Relaxed structures from a DFT study of SiOH adsorbed on W(110)

They can include metastable forms and reference structures, such as a clean host or a free molecule. Learned potentials proposed many of the starting structures, and made any amorphous part.

A slab (HOSiW64), relaxed in rev-vdW-DF2 with the first 32 atoms held:
67
Lattice="10.9878 0 0 -3.6626 10.3594 0 0 0 22.5" pbc="T T F"
W 0 0 6
W 2.747 0 6
W 5.494 0 6
W 8.241 0 6
W -0.916 2.59 6
W 1.831 2.59 6
W 4.578 2.59 6
W 7.325 2.59 6
W -1.831 5.18 6
W 0.916 5.18 6
W 3.663 5.18 6
W 6.41 5.18 6
W -2.747 7.769 6
W 0 7.769 6
W 2.747 7.769 6
W 5.494 7.769 6
W 0.916 1.295 8.243
W 3.663 1.295 8.243
W 6.41 1.295 8.243
W 9.156 1.295 8.243
W 0 3.885 8.243
W 2.747 3.885 8.243
W 5.494 3.885 8.243
W 8.241 3.885 8.243
W -0.916 6.475 8.243
W 1.831 6.475 8.243
W 4.578 6.475 8.243
W 7.325 6.475 8.243
W -1.831 9.064 8.243
W 0.916 9.064 8.243
W 3.663 9.064 8.243
W 6.41 9.064 8.243
W -0.002 0.005 10.496
W 2.747 0 10.488
W 8.241 0 10.489
W -0.901 2.611 10.455
W 1.841 2.589 10.489
W 4.593 2.58 10.497
W 7.33 2.59 10.496
W -1.835 5.189 10.489
W 0.916 5.18 10.488
W 3.667 5.171 10.489
W 6.41 5.18 10.488
W 2.731 7.748 10.454
W -0.01 7.771 10.489
W 5.488 7.769 10.496
W 8.226 7.78 10.497
W 1.833 10.354 10.496
W -0.001 3.883 12.637
W 1.832 6.476 12.636
W 0.936 1.291 12.659
W 3.683 1.291 12.66
W 6.435 1.279 12.732
W 9.207 1.365 12.659
W 2.751 3.882 12.656
W 5.505 3.867 12.66
W 8.231 3.902 12.659
W -0.92 6.477 12.656
W 4.588 6.458 12.659
W 7.315 6.492 12.66
W 3.615 8.996 12.66
W -1.852 9.069 12.66
W 0.896 9.068 12.659
W 6.385 9.083 12.732
Si 4.573 10.357 14.466
O 4.554 10.324 16.118
H 8.7 0.672 16.577

A slab (HOSiW64), relaxed in rev-vdW-DF2 with the first 32 atoms held:
67
Lattice="10.9878 0 0 -3.6626 10.3594 0 0 0 22.5" pbc="T T F"
W 0 0 6
W 2.747 0 6
W 5.494 0 6
W 8.241 0 6
W -0.916 2.59 6
W 1.831 2.59 6
W 4.578 2.59 6
W 7.325 2.59 6
W -1.831 5.18 6
W 0.916 5.18 6
W 3.663 5.18 6
W 6.41 5.18 6
W -2.747 7.769 6
W 0 7.769 6
W 2.747 7.769 6
W 5.494 7.769 6
W 0.916 1.295 8.243
W 3.663 1.295 8.243
W 6.41 1.295 8.243
W 9.156 1.295 8.243
W 0 3.885 8.243
W 2.747 3.885 8.243
W 5.494 3.885 8.243
W 8.241 3.885 8.243
W -0.916 6.475 8.243
W 1.831 6.475 8.243
W 4.578 6.475 8.243
W 7.325 6.475 8.243
W -1.831 9.064 8.243
W 0.916 9.064 8.243
W 3.663 9.064 8.243
W 6.41 9.064 8.243
W 0.001 -0.001 10.492
W 5.493 0.001 10.487
W 8.238 0.006 10.49
W 1.823 2.568 10.458
W 4.576 2.591 10.495
W 7.315 2.598 10.497
W 10.066 2.592 10.491
W -1.831 5.18 10.487
W 0.919 5.172 10.496
W 3.652 5.187 10.494
W 6.407 5.181 10.494
W -2.738 7.768 10.487
W 0.013 7.76 10.495
W 2.754 7.769 10.497
W 5.511 7.785 10.459
W -0.911 10.352 10.486
W 0.917 1.292 12.642
W 6.411 9.064 12.644
W 3.67 1.272 12.657
W 6.408 1.305 12.666
W 9.154 1.293 12.663
W 2.711 3.818 12.656
W -0.024 3.877 12.654
W 5.495 3.885 12.699
W 8.231 3.881 12.665
W -0.925 6.473 12.657
W 1.803 6.495 12.745
W 4.635 6.533 12.658
W 7.352 6.475 12.656
W -1.825 9.062 12.658
W 0.918 9.076 12.656
W 3.662 9.089 12.657
Si 3.432 5.332 14.48
O 2.02 6.298 15.032
H 2.255 7.177 15.392
